Relaxed structures from a DFT study of Gd on Zr's site in HfZrO4 (P-1)

They can include metastable forms and reference structures, such as a clean host or a free molecule. Learned potentials proposed many of the starting structures, and made any amorphous part.

A periodic cell (GdHf12O48Zr11, charge -1), relaxed in r2SCAN:
72
Lattice="-6.0065 5.1987 -5.2178 -6.0416 -5.2094 -5.2139 -3.3502 0.0228 10.493" pbc="T T T"
O -8.396 -0.911 -7.049
Gd -10.265 0.178 -6.704
Hf -7.337 -2.408 -6.305
Hf -7.343 2.823 -6.284
O -9.041 1.845 -5.971
O -10.986 -1.368 -5.221
O -6.262 -3.947 -5.121
O -6.255 1.267 -5.094
O -11.438 1.322 -5.008
O -8.116 -1.748 -4.4
O -8.076 3.48 -4.366
Hf -9.844 -2.817 -4.103
Hf -9.804 2.396 -4.112
Zr -12.053 -0.226 -3.663
Zr -6.913 -0.238 -3.684
O -8.648 0.865 -3.406
O -10.455 -1.356 -2.669
O -5.306 -1.348 -2.71
O -5.388 3.769 -2.741
O -5.912 -3.79 -2.544
O -5.828 1.323 -2.468
O -10.947 1.355 -2.439
O -7.634 -0.879 -1.768
O -2.482 -0.842 -1.781
O -12.767 -0.863 -1.736
O -7.612 4.353 -1.736
Zr -14.502 0.231 -1.47
Zr -9.372 0.221 -1.483
Zr -4.234 0.221 -1.499
Hf -6.457 -2.392 -1.067
Hf -6.468 2.802 -1.054
O -8.199 -3.444 -0.783
O -8.18 1.739 -0.771
O -3.049 1.756 -0.797
O -10.033 -1.273 -0.071
O -4.893 -1.27 -0.09
O -10.489 1.292 0.15
O -5.37 1.259 0.138
O -7.222 -1.725 0.832
O -7.244 3.476 0.848
O -12.355 -1.749 0.856
Hf -8.932 -2.807 1.124
Hf -8.937 2.399 1.133
Zr -6.027 -0.22 1.547
Zr -0.883 -0.207 1.535
Zr -11.153 -0.219 1.56
O -12.855 0.902 1.737
O -7.783 -4.329 1.824
O -7.755 0.888 1.826
O -2.642 0.861 1.806
O -9.486 -1.353 2.527
O -4.441 -1.347 2.529
O -9.556 3.869 2.536
O -10.084 -3.832 2.764
O -10.054 1.38 2.778
O -4.939 1.371 2.755
O -6.734 -0.848 3.474
Zr -8.484 0.229 3.743
Zr -3.342 0.234 3.732
Hf -5.577 -2.375 4.172
Hf -5.564 2.823 4.176
O -7.32 -3.414 4.42
O -7.288 1.755 4.448
O -4.008 -1.263 5.141
O -9.137 -1.264 5.168
O -9.104 3.946 5.157
O -4.474 1.293 5.368
O -6.327 -1.716 6.069
Hf -8.049 -2.806 6.357
Hf -8.044 2.393 6.358
Zr -5.135 -0.203 6.781
O -6.867 0.894 7.064

A periodic cell (GdHf12O48Zr11, charge +1), relaxed in r2SCAN:
72
Lattice="-6.0065 5.1987 -5.2178 -6.0416 -5.2094 -5.2139 -3.3502 0.0228 10.493" pbc="T T T"
O -8.371 -0.87 -7.016
O -9.134 1.912 -7.023
Gd -10.339 0.033 -6.679
Hf -7.37 -2.43 -6.278
O -11.027 -1.418 -5.191
O -6.287 -3.945 -5.107
O -6.283 1.277 -5.128
O -11.297 1.315 -5.025
O -8.184 3.315 -4.564
O -8.126 -1.773 -4.373
Hf -9.859 -2.834 -4.087
Hf -4.785 -2.751 -4.096
Hf -9.922 2.446 -3.96
Zr -6.962 -0.211 -3.689
Zr -12.06 -0.25 -3.64
O -8.72 0.854 -3.484
O -5.416 3.778 -2.762
O -10.475 -1.359 -2.653
O -5.346 -1.32 -2.686
O -5.897 -3.844 -2.576
O -5.849 1.319 -2.483
O -10.973 1.356 -2.382
O -12.812 -0.936 -1.78
O -7.663 -0.9 -1.787
O -2.427 -0.751 -1.753
O -7.68 4.251 -1.846
Zr -9.387 0.192 -1.477
Zr -4.232 0.225 -1.485
Zr -14.49 0.243 -1.436
Hf -6.444 -2.396 -1.083
Hf -6.503 2.763 -1.06
O -8.13 -3.531 -0.754
O -8.19 1.701 -0.769
O -3.085 1.789 -0.791
O -10.016 -1.296 -0.061
O -4.856 -1.313 -0.08
O -5.387 1.228 0.137
O -10.477 1.262 0.195
O -7.206 -1.715 0.787
O -7.3 3.546 0.788
O -12.413 -1.602 0.866
Hf -8.89 -2.823 1.124
Hf -8.919 2.392 1.126
Zr -0.969 -0.268 1.476
Zr -11.025 -0.266 1.599
Zr -6.046 -0.22 1.55
O -2.685 0.796 1.779
O -7.701 -4.248 1.926
O -7.703 0.921 1.864
O -12.581 1.267 2.122
O -9.475 -1.344 2.517
O -9.552 3.87 2.533
O -4.474 -1.345 2.584
O -10.04 -3.817 2.78
O -9.97 1.364 2.773
O -4.93 1.358 2.79
O -6.793 -0.954 3.447
Zr -8.448 0.222 3.773
Zr -3.344 0.222 3.754
Hf -10.619 2.874 4.083
Hf -5.564 2.827 4.2
Hf -5.607 -2.387 4.263
O -7.25 1.716 4.513
O -7.225 -3.6 4.695
O -9.142 3.943 5.142
O -9.146 -1.281 5.192
O -4.04 -1.275 5.159
O -4.447 1.309 5.392
O -6.403 -1.615 6.073
Hf -8.057 2.389 6.358
Zr -5.149 -0.162 6.79
O -6.853 0.96 7.108

A periodic cell (GdHf24O96Zr23, charge -1), relaxed in r2SCAN:
144
Lattice="4.2063 -10.4216 -5.2528 -4.2767 -10.3946 5.2606 -6.9153 -0.0147 -10.4522" pbc="T T T"
Zr -3.603 -10.65 -14.181
O -2.589 -9.018 -13.04
O -4.305 -6.104 -12.26
O -4.327 -11.293 -12.241
Gd -0.929 -10.248 -11.978
Hf -3.13 -7.621 -11.555
Hf -3.178 -12.835 -11.541
O -4.895 -13.894 -11.258
O -4.869 -8.676 -11.267
O -6.742 -16.906 -10.559
O -6.728 -11.702 -10.558
O -6.705 -6.498 -10.561
O -6.686 -1.297 -10.579
O -1.655 -11.797 -10.496
O -2.101 -9.1 -10.283
O -3.93 -17.358 -9.658
O -3.907 -6.944 -9.653
O -3.959 -12.15 -9.643
Hf -5.651 -18.452 -9.368
Hf -5.643 -13.239 -9.352
Hf -5.611 -8.034 -9.363
Hf -0.466 -8.028 -9.388
Hf -5.602 -2.845 -9.369
Zr -7.857 -15.855 -8.915
Zr -2.733 -15.858 -8.939
Zr -7.846 -10.641 -8.919
Zr -2.718 -10.65 -8.935
Zr -7.828 -5.441 -8.918
Zr -2.695 -5.443 -8.946
O -4.463 -14.747 -8.656
O 0.686 -9.558 -8.683
O -4.455 -9.548 -8.652
O -4.428 -4.347 -8.657
O -1.106 -6.57 -7.965
O -6.308 -1.446 -7.982
O -6.256 -16.962 -7.941
O -6.27 -11.776 -7.939
O -1.118 -11.776 -7.943
O -6.246 -6.583 -7.945
O -6.772 -14.264 -7.705
O -1.627 -14.262 -7.733
O -6.759 -9.065 -7.712
O -1.606 -9.068 -7.71
O -6.739 -3.896 -7.7
O -3.426 -16.463 -7.005
O -8.571 -11.287 -6.996
O -3.434 -11.291 -7.014
O 1.706 -11.297 -7.045
O -8.549 -6.081 -7.002
O -3.413 -6.094 -7.022
Zr -0.029 -10.199 -6.754
Zr -5.177 -15.396 -6.733
Zr -5.167 -10.19 -6.734
Zr -5.146 -4.995 -6.731
Hf -2.28 -18.001 -6.299
Hf -7.403 -12.803 -6.29
Hf -2.256 -12.802 -6.313
Hf -7.384 -7.6 -6.297
Hf -2.241 -7.605 -6.317
O 1.164 -8.675 -6.053
O -9.124 -8.642 -6.051
O -3.977 -18.972 -5.984
O -9.123 -13.882 -6.017
O -3.98 -13.871 -6.03
O -3.957 -8.679 -6.028
O -3.951 -3.473 -6.027
O -5.849 -16.88 -5.317
O -0.693 -16.892 -5.338
O -5.83 -11.692 -5.329
O -0.684 -11.693 -5.34
O -5.803 -6.499 -5.328
O -0.671 -6.499 -5.347
O -6.305 -14.333 -5.093
O -1.168 -14.336 -5.116
O -6.276 -9.129 -5.11
O -1.15 -9.138 -5.108
O -6.279 -3.961 -5.095
O -1.122 -3.95 -5.111
O -3.006 -17.337 -4.372
O -8.156 -12.165 -4.398
O -2.998 -12.156 -4.416
O 2.113 -12.159 -4.44
O -2.992 -6.953 -4.414
O 2.14 -6.965 -4.431
O -2.989 -1.747 -4.423
Hf -4.723 -13.227 -4.127
Hf 0.402 -13.228 -4.146
Hf -4.718 -8.024 -4.128
Hf 0.417 -8.031 -4.145
Hf -4.714 -2.819 -4.126
Zr -1.824 -15.83 -3.698
Zr -6.949 -10.639 -3.695
Zr -1.813 -10.636 -3.702
Zr -1.802 -5.437 -3.705
O 1.559 -9.562 -3.452
O -8.653 -9.519 -3.516
O -3.557 -14.734 -3.412
O 1.561 -14.748 -3.442
O -3.539 -9.534 -3.424
O -3.527 -4.34 -3.424
O -0.247 -16.976 -2.723
O -5.284 -11.775 -2.728
O -0.232 -11.773 -2.725
O -5.341 -6.553 -2.717
O -0.216 -6.569 -2.731
O -0.765 -19.463 -2.507
O -5.869 -14.262 -2.475
O -0.735 -14.257 -2.49
O -0.725 -9.053 -2.49
O -5.845 -9.042 -2.484
O -0.702 -3.853 -2.495
O -2.544 -16.475 -1.765
O -7.539 -11.312 -1.811
O -2.527 -11.274 -1.775
O -2.518 -6.079 -1.781
Zr -4.282 -15.395 -1.497
Zr 0.84 -15.399 -1.515
Zr -4.277 -10.19 -1.509
Zr 0.862 -10.19 -1.515
Zr -4.252 -4.981 -1.506
Zr 0.88 -4.993 -1.524
Hf -1.388 -18.006 -1.08
Hf -6.483 -12.808 -1.064
Hf -1.374 -12.798 -1.076
Hf -1.357 -7.597 -1.077
Hf -1.338 -2.388 -1.085
O -3.096 -13.865 -0.791
O -3.078 -8.664 -0.796
O -3.058 -3.462 -0.797
O -4.928 -11.691 -0.087
O -0.307 -19.546 0.093
O -0.295 -14.339 0.125
O -5.394 -9.128 0.136
O -0.269 -9.13 0.123
O -0.252 -3.929 0.119
O -2.121 -12.154 0.831
O -2.104 -6.951 0.827
Hf -3.841 -13.223 1.115
Hf -3.83 -8.017 1.106
Zr -6.068 -10.627 1.541
O -2.677 -14.741 1.815
O -2.669 -9.541 1.8
O -4.481 -11.759 2.52
Zr -3.387 -10.174 3.73

A periodic cell (GdHf24O96Zr23, charge +1), relaxed in r2SCAN:
144
Lattice="4.2063 -10.4216 -5.2528 -4.2767 -10.3946 5.2606 -6.9153 -0.0147 -10.4522" pbc="T T T"
Zr -3.632 -10.651 -14.194
O -2.525 -9.033 -13.064
O -4.321 -11.305 -12.256
O -4.313 -6.116 -12.256
Gd -0.982 -10.388 -11.952
Hf -3.115 -7.615 -11.564
Hf -3.217 -12.866 -11.535
O -4.906 -13.933 -11.246
O -4.815 -8.708 -11.245
O -6.741 -16.927 -10.563
O -6.728 -11.707 -10.556
O -6.693 -6.5 -10.553
O -6.698 -1.291 -10.579
O -1.694 -11.833 -10.465
O -1.948 -9.096 -10.305
O -3.979 -17.277 -9.681
O -3.875 -6.947 -9.657
O -3.99 -12.14 -9.648
Hf -5.709 -18.36 -9.359
Hf -5.597 -8.029 -9.354
Hf -5.612 -2.836 -9.37
Hf -5.665 -13.239 -9.344
Hf -0.568 -7.966 -9.245
Zr -7.888 -15.83 -8.91
Zr -2.747 -15.829 -8.944
Zr -2.731 -10.673 -8.918
Zr -7.846 -10.64 -8.917
Zr -7.826 -5.458 -8.917
Zr -2.722 -5.412 -8.938
O 0.633 -9.56 -8.783
O -4.467 -14.723 -8.639
O -4.424 -9.526 -8.634
O -4.421 -4.312 -8.643
O -6.302 -1.435 -7.982
O -6.283 -16.92 -7.934
O -6.272 -11.76 -7.929
O -1.12 -11.768 -7.941
O -6.24 -6.575 -7.938
O -1.137 -6.558 -7.922
O -1.609 -14.253 -7.739
O -6.78 -14.243 -7.699
O -6.746 -9.063 -7.698
O -1.622 -9.054 -7.684
O -6.75 -3.898 -7.699
O -4.058 -18.901 -7.083
O 1.695 -11.281 -7.064
O -3.37 -16.385 -6.989
O -8.593 -11.322 -7.026
O -3.432 -11.303 -7.018
O -8.599 -6.172 -7.035
O -3.424 -6.085 -7.014
Zr -0.038 -10.215 -6.759
Zr -5.165 -15.382 -6.73
Zr -5.165 -10.192 -6.737
Zr -5.159 -5.002 -6.722
Hf -7.404 -12.787 -6.286
Hf -2.247 -12.811 -6.311
Hf -7.384 -7.612 -6.265
Hf -2.256 -7.594 -6.278
O 1.155 -8.688 -6.069
O -9.1 -13.882 -5.975
O -3.982 -13.858 -6.031
O -3.953 -8.685 -6.019
O -3.965 -3.459 -6.028
O -9.025 -8.807 -5.825
O -0.709 -16.904 -5.365
O -5.812 -16.903 -5.311
O -5.806 -11.717 -5.317
O -0.677 -11.699 -5.344
O -5.816 -6.522 -5.321
O -0.666 -6.486 -5.336
O -1.174 -14.362 -5.12
O -6.309 -14.334 -5.086
O -6.259 -9.161 -5.088
O -1.142 -9.14 -5.102
O -6.282 -3.97 -5.099
O -1.12 -3.937 -5.1
O -3.102 -17.491 -4.579
O 2.099 -12.156 -4.452
O 2.124 -6.937 -4.465
O -2.974 -12.185 -4.404
O -8.197 -12.026 -4.383
O -2.982 -6.952 -4.401
O -2.991 -1.753 -4.417
Hf -4.694 -13.256 -4.137
Hf 0.392 -13.249 -4.143
Hf -4.684 -8.043 -4.137
Hf 0.413 -8.026 -4.145
Hf -4.71 -2.83 -4.116
Zr -1.869 -15.893 -3.753
Zr -6.805 -10.691 -3.666
Zr -1.788 -10.647 -3.702
Zr -1.783 -5.429 -3.692
O -3.583 -14.811 -3.454
O 1.572 -14.744 -3.428
O -3.504 -9.554 -3.431
O 1.572 -9.539 -3.441
O -3.52 -4.348 -3.427
O -8.369 -9.169 -3.153
O -0.281 -16.989 -2.75
O -5.265 -11.788 -2.736
O -0.211 -11.797 -2.72
O -5.332 -6.563 -2.727
O -0.204 -6.568 -2.72
O -0.768 -19.474 -2.517
O -5.854 -14.263 -2.463
O -0.768 -14.3 -2.514
O -5.751 -9.06 -2.501
O -0.711 -9.061 -2.482
O -0.702 -3.85 -2.486
O -2.603 -16.553 -1.859
O -7.501 -11.272 -1.781
O -2.508 -11.294 -1.782
O -2.515 -6.087 -1.782
Zr -4.277 -15.386 -1.481
Zr 0.823 -15.415 -1.539
Zr -4.225 -10.205 -1.495
Zr 0.871 -10.191 -1.504
Zr -4.231 -4.966 -1.511
Zr 0.88 -4.984 -1.506
Hf -6.394 -7.554 -1.179
Hf -1.411 -18.025 -1.096
Hf -1.36 -12.813 -1.084
Hf -1.342 -7.595 -1.075
Hf -1.345 -2.378 -1.092
Hf -6.487 -12.824 -1.038
O -3.085 -13.885 -0.794
O -3.057 -8.686 -0.779
O -3.06 -3.458 -0.799
O -4.928 -11.687 -0.084
O -0.312 -19.528 0.09
O -0.306 -14.349 0.117
O -5.419 -9.117 0.099
O -0.243 -9.124 0.131
O -0.249 -3.924 0.122
O -2.131 -12.134 0.81
O -2.12 -6.935 0.801
Hf -3.841 -13.203 1.122
Hf -3.826 -8.023 1.098
Zr -6.079 -10.613 1.526
O -2.679 -14.716 1.84
O -2.635 -9.483 1.861
O -4.486 -11.749 2.521
Zr -3.385 -10.183 3.742

A periodic cell (GdHf12O48Zr11, charge +1), relaxed in HSE06:
72
Lattice="-6.0065 5.1987 -5.2178 -6.0416 -5.2094 -5.2139 -3.3502 0.0228 10.493" pbc="T T T"
O -9.133 1.911 -7.055
O -8.37 -0.875 -7.038
Gd -10.34 0.027 -6.678
Hf -7.371 -2.431 -6.283
O -11.041 -1.421 -5.176
O -6.288 -3.953 -5.11
O -6.281 1.266 -5.123
O -11.296 1.312 -5.009
O -8.175 3.33 -4.56
O -8.123 -1.758 -4.383
Hf -9.855 -2.835 -4.081
Hf -4.785 -2.751 -4.101
Hf -9.914 2.453 -3.955
Zr -6.963 -0.21 -3.685
Zr -12.065 -0.253 -3.627
O -8.704 0.86 -3.471
O -5.439 3.776 -2.764
O -5.356 -1.309 -2.688
O -5.898 -3.847 -2.585
O -10.486 -1.349 -2.648
O -5.839 1.308 -2.481
O -10.958 1.349 -2.378
O -7.698 4.244 -1.86
O -12.827 -0.941 -1.791
O -7.678 -0.903 -1.802
O -2.439 -0.749 -1.763
Zr -9.385 0.188 -1.481
Zr -4.229 0.223 -1.489
Zr -14.487 0.244 -1.439
Hf -6.443 -2.392 -1.086
Hf -6.512 2.758 -1.059
O -8.195 1.685 -0.764
O -3.093 1.781 -0.786
O -8.131 -3.544 -0.75
O -10.016 -1.289 -0.061
O -4.855 -1.307 -0.084
O -5.382 1.217 0.142
O -10.477 1.253 0.196
O -7.202 -1.703 0.781
O -7.303 3.56 0.783
O -12.407 -1.592 0.864
Hf -8.886 -2.829 1.127
Hf -8.919 2.391 1.128
Zr -0.969 -0.265 1.482
Zr -11.021 -0.266 1.596
Zr -6.048 -0.217 1.555
O -2.668 0.798 1.795
O -7.685 -4.246 1.942
O -7.688 0.924 1.877
O -12.569 1.275 2.129
O -9.48 -1.336 2.51
O -9.563 3.879 2.532
O -4.486 -1.335 2.582
O -10.028 -3.829 2.78
O -9.961 1.355 2.774
O -4.917 1.351 2.793
O -6.805 -0.95 3.436
Zr -8.447 0.221 3.767
Zr -3.343 0.219 3.752
Hf -10.621 2.876 4.085
Hf -5.565 2.828 4.202
Hf -5.611 -2.383 4.263
O -7.254 1.704 4.517
O -7.233 -3.603 4.688
O -9.142 3.953 5.141
O -9.149 -1.274 5.187
O -4.042 -1.265 5.158
O -4.445 1.3 5.395
O -6.398 -1.605 6.069
Hf -8.055 2.384 6.36
Zr -5.152 -0.162 6.796
O -6.839 0.962 7.121

A periodic cell (GdHf12O48Zr11, charge -1), relaxed in HSE06:
72
Lattice="-6.0065 5.1987 -5.2178 -6.0416 -5.2094 -5.2139 -3.3502 0.0228 10.493" pbc="T T T"
O -8.394 -0.921 -7.074
Gd -10.266 0.175 -6.695
Hf -7.335 -2.412 -6.305
Hf -7.338 2.83 -6.285
O -9.036 1.851 -5.962
O -10.999 -1.373 -5.208
O -6.26 -3.958 -5.121
O -6.252 1.257 -5.094
O -11.443 1.319 -4.993
O -8.113 -1.734 -4.405
O -8.072 3.495 -4.369
Hf -9.842 -2.822 -4.101
Hf -9.803 2.397 -4.109
Zr -12.057 -0.225 -3.658
Zr -6.914 -0.234 -3.682
O -8.635 0.867 -3.391
O -10.468 -1.345 -2.669
O -5.318 -1.336 -2.714
O -5.409 3.771 -2.748
O -5.913 -3.793 -2.552
O -5.817 1.309 -2.465
O -10.934 1.343 -2.435
O -12.781 -0.865 -1.751
O -7.648 -0.882 -1.786
O -2.495 -0.841 -1.796
O -7.628 4.351 -1.75
Zr -14.501 0.23 -1.47
Zr -9.37 0.219 -1.484
Zr -4.234 0.22 -1.5
Hf -6.458 -2.391 -1.067
Hf -6.473 2.799 -1.053
O -8.203 -3.456 -0.779
O -8.185 1.725 -0.769
O -3.053 1.744 -0.794
O -10.034 -1.266 -0.075
O -4.895 -1.259 -0.092
O -5.368 1.248 0.143
O -10.485 1.283 0.15
O -7.218 -1.71 0.828
O -7.245 3.489 0.847
O -12.351 -1.738 0.853
Hf -8.928 -2.807 1.124
Hf -8.937 2.395 1.132
Zr -6.029 -0.217 1.549
Zr -0.887 -0.205 1.535
Zr -11.149 -0.219 1.555
O -12.833 0.904 1.738
O -7.771 -4.329 1.841
O -7.74 0.89 1.842
O -2.63 0.861 1.823
O -9.493 -1.341 2.523
O -4.454 -1.335 2.528
O -9.567 3.881 2.531
O -10.071 -3.844 2.765
O -10.043 1.369 2.781
O -4.927 1.359 2.76
O -6.746 -0.849 3.459
Zr -8.48 0.226 3.74
Zr -3.339 0.233 3.731
Hf -5.578 -2.375 4.172
Hf -5.566 2.824 4.178
O -7.325 -3.424 4.419
O -7.292 1.742 4.452
O -4.01 -1.253 5.138
O -9.14 -1.253 5.165
O -9.104 3.956 5.153
O -4.471 1.284 5.371
O -6.323 -1.701 6.065
Hf -8.047 -2.808 6.355
Hf -8.044 2.391 6.357
Zr -5.138 -0.2 6.782
O -6.853 0.896 7.08

A periodic cell (GdHf12O48Zr11, net moment 1 μB), relaxed in HSE06:
72
Lattice="-6.0065 5.1987 -5.2178 -6.0416 -5.2094 -5.2139 -3.3502 0.0228 10.493" pbc="T T T"
O -8.382 -0.862 -7.019
Gd -10.322 0.106 -6.728
Hf -7.346 -2.41 -6.298
O -9.002 1.846 -6.008
O -11.01 -1.394 -5.214
O -6.262 -3.952 -5.12
O -6.264 1.272 -5.102
O -11.397 1.316 -5.009
O -8.112 -1.758 -4.396
O -8.069 3.481 -4.395
Hf -9.847 -2.827 -4.102
Hf -9.841 2.438 -4.043
Zr -12.059 -0.231 -3.664
Zr -6.921 -0.241 -3.694
O -8.661 0.865 -3.482
O -5.423 3.756 -2.75
O -10.469 -1.341 -2.675
O -5.327 -1.341 -2.704
O -5.922 -3.799 -2.546
O -5.817 1.294 -2.47
O -10.929 1.361 -2.433
O -2.529 -0.955 -1.79
O -12.769 -0.856 -1.75
O -7.657 -0.868 -1.797
O -7.629 4.351 -1.75
Zr -9.387 0.2 -1.492
Zr -4.246 0.205 -1.496
Zr -14.471 0.265 -1.472
Hf -6.473 -2.389 -1.07
Hf -6.493 2.78 -1.058
O -8.206 -3.451 -0.777
O -8.208 1.724 -0.793
O -3.054 1.726 -0.802
O -10.039 -1.259 -0.075
O -4.871 -1.294 -0.088
O -5.374 1.225 0.132
O -10.492 1.28 0.155
O -7.214 -1.708 0.823
O -7.251 3.487 0.84
O -12.344 -1.74 0.882
Hf -8.932 -2.8 1.126
Hf -8.934 2.394 1.123
Zr -0.913 -0.204 1.534
Zr -11.155 -0.204 1.57
Zr -6.044 -0.209 1.554
O -7.756 -4.31 1.842
O -2.647 0.849 1.822
O -12.839 0.92 1.766
O -7.743 0.888 1.836
O -9.505 -1.339 2.526
O -4.455 -1.326 2.548
O -9.546 3.897 2.545
O -10.074 -3.849 2.772
O -10.026 1.392 2.779
O -4.93 1.366 2.762
O -6.748 -0.846 3.462
Zr -8.478 0.216 3.739
Zr -3.34 0.241 3.742
Hf -5.582 -2.366 4.194
Hf -5.57 2.824 4.183
Hf -10.547 2.901 4.193
O -7.321 -3.41 4.434
O -7.299 1.746 4.463
O -9.143 -1.247 5.172
O -4.01 -1.249 5.153
O -9.068 3.975 5.159
O -4.474 1.284 5.378
O -6.327 -1.692 6.069
Hf -8.056 -2.802 6.364
Hf -8.022 2.373 6.373
Zr -5.131 -0.204 6.782
O -6.841 0.882 7.102

A periodic cell (GdHf12O48Zr11, charge +1), relaxed in DD-RSH-CAM:
72
Lattice="-6.0065 5.1987 -5.2178 -6.0416 -5.2094 -5.2139 -3.3502 0.0228 10.493" pbc="T T T"
O -8.391 -0.912 -7.073
O -9.111 1.878 -7.04
Gd -10.335 0.02 -6.683
Hf -7.373 -2.437 -6.281
O -11.05 -1.423 -5.184
O -6.277 -3.951 -5.104
O -6.268 1.266 -5.116
O -11.278 1.306 -5.004
O -8.184 3.345 -4.577
O -8.145 -1.725 -4.41
Hf -9.856 -2.835 -4.082
Hf -4.782 -2.75 -4.098
Hf -9.914 2.458 -3.949
Zr -6.966 -0.208 -3.682
Zr -12.074 -0.254 -3.631
O -8.686 0.882 -3.445
O -5.448 3.781 -2.771
O -10.5 -1.339 -2.655
O -5.368 -1.309 -2.691
O -5.881 -3.851 -2.577
O -5.825 1.304 -2.471
O -10.941 1.351 -2.369
O -7.714 4.227 -1.878
O -12.84 -0.952 -1.811
O -7.692 -0.92 -1.822
O -2.456 -0.767 -1.79
Zr -9.384 0.189 -1.479
Zr -4.228 0.222 -1.487
Zr -14.483 0.246 -1.436
Hf -6.449 -2.392 -1.085
Hf -6.518 2.76 -1.062
O -3.078 1.753 -0.762
O -8.12 -3.562 -0.727
O -8.179 1.662 -0.74
O -10.03 -1.287 -0.068
O -4.869 -1.311 -0.09
O -5.371 1.215 0.15
O -10.466 1.256 0.205
O -7.213 -1.683 0.764
O -12.412 -1.583 0.841
O -7.319 3.577 0.764
Hf -8.881 -2.826 1.131
Hf -8.917 2.392 1.133
Zr -0.971 -0.266 1.483
Zr -11.025 -0.269 1.591
Zr -6.055 -0.215 1.554
O -2.648 0.821 1.819
O -7.673 0.942 1.9
O -7.672 -4.23 1.962
O -12.558 1.288 2.147
O -9.488 -1.329 2.503
O -9.58 3.88 2.524
O -4.5 -1.326 2.574
O -10.015 -3.832 2.786
O -9.946 1.349 2.782
O -4.899 1.353 2.8
O -6.814 -0.962 3.42
Zr -8.44 0.22 3.769
Zr -3.336 0.22 3.753
Hf -10.623 2.879 4.077
Hf -5.571 2.828 4.2
Hf -5.615 -2.383 4.261
O -7.245 1.689 4.534
O -7.229 -3.612 4.702
O -9.155 3.957 5.132
O -9.159 -1.279 5.185
O -4.055 -1.266 5.151
O -4.433 1.302 5.401
O -6.408 -1.592 6.054
Hf -8.051 2.387 6.36
Zr -5.159 -0.158 6.793
O -6.83 0.979 7.14

A periodic cell (GdHf12O48Zr11, charge -1), relaxed in DD-RSH-CAM:
72
Lattice="-6.0065 5.1987 -5.2178 -6.0416 -5.2094 -5.2139 -3.3502 0.0228 10.493" pbc="T T T"
O -8.411 -0.958 -7.106
Gd -10.251 0.167 -6.699
Hf -7.34 -2.414 -6.306
Hf -7.344 2.829 -6.286
O -9.019 1.824 -5.933
O -11.014 -1.377 -5.215
O -6.246 -3.956 -5.113
O -6.238 1.26 -5.082
O -11.427 1.318 -4.986
O -8.132 -1.706 -4.431
O -8.085 3.528 -4.394
Hf -9.841 -2.82 -4.099
Hf -9.795 2.401 -4.106
Zr -12.064 -0.228 -3.655
Zr -6.918 -0.234 -3.682
O -8.616 0.892 -3.366
O -5.425 3.772 -2.755
O -10.483 -1.341 -2.675
O -5.332 -1.331 -2.722
O -5.897 -3.795 -2.545
O -5.802 1.305 -2.454
O -10.918 1.341 -2.426
O -12.799 -0.889 -1.775
O -7.666 -0.904 -1.81
O -2.513 -0.867 -1.821
O -7.645 4.33 -1.771
Zr -14.495 0.231 -1.471
Zr -9.366 0.218 -1.485
Zr -4.228 0.218 -1.501
Hf -6.465 -2.388 -1.071
Hf -6.482 2.796 -1.054
O -8.188 -3.48 -0.755
O -3.041 1.719 -0.767
O -8.171 1.7 -0.743
O -10.047 -1.266 -0.083
O -4.907 -1.266 -0.104
O -5.355 1.246 0.152
O -10.471 1.285 0.159
O -12.367 -1.713 0.825
O -7.23 -1.688 0.803
O -7.264 3.514 0.821
Hf -8.922 -2.807 1.128
Hf -8.933 2.397 1.138
Zr -6.035 -0.218 1.547
Zr -0.895 -0.202 1.537
Zr -11.154 -0.22 1.555
O -12.812 0.933 1.758
O -2.614 0.888 1.849
O -7.753 -4.307 1.865
O -7.723 0.913 1.865
O -9.501 -1.337 2.512
O -4.467 -1.331 2.518
O -9.584 3.885 2.525
O -10.056 -3.847 2.775
O -10.027 1.365 2.79
O -4.912 1.357 2.769
O -6.762 -0.872 3.433
Zr -8.475 0.225 3.739
Zr -3.336 0.234 3.734
Hf -5.583 -2.373 4.17
Hf -5.571 2.823 4.176
O -7.313 -3.444 4.441
O -7.278 1.717 4.476
O -4.023 -1.255 5.129
O -9.117 3.954 5.143
O -9.154 -1.257 5.156
O -4.458 1.288 5.382
O -6.337 -1.675 6.039
Hf -8.042 -2.805 6.356
Hf -8.038 2.39 6.359
Zr -5.144 -0.199 6.783
O -6.837 0.921 7.105
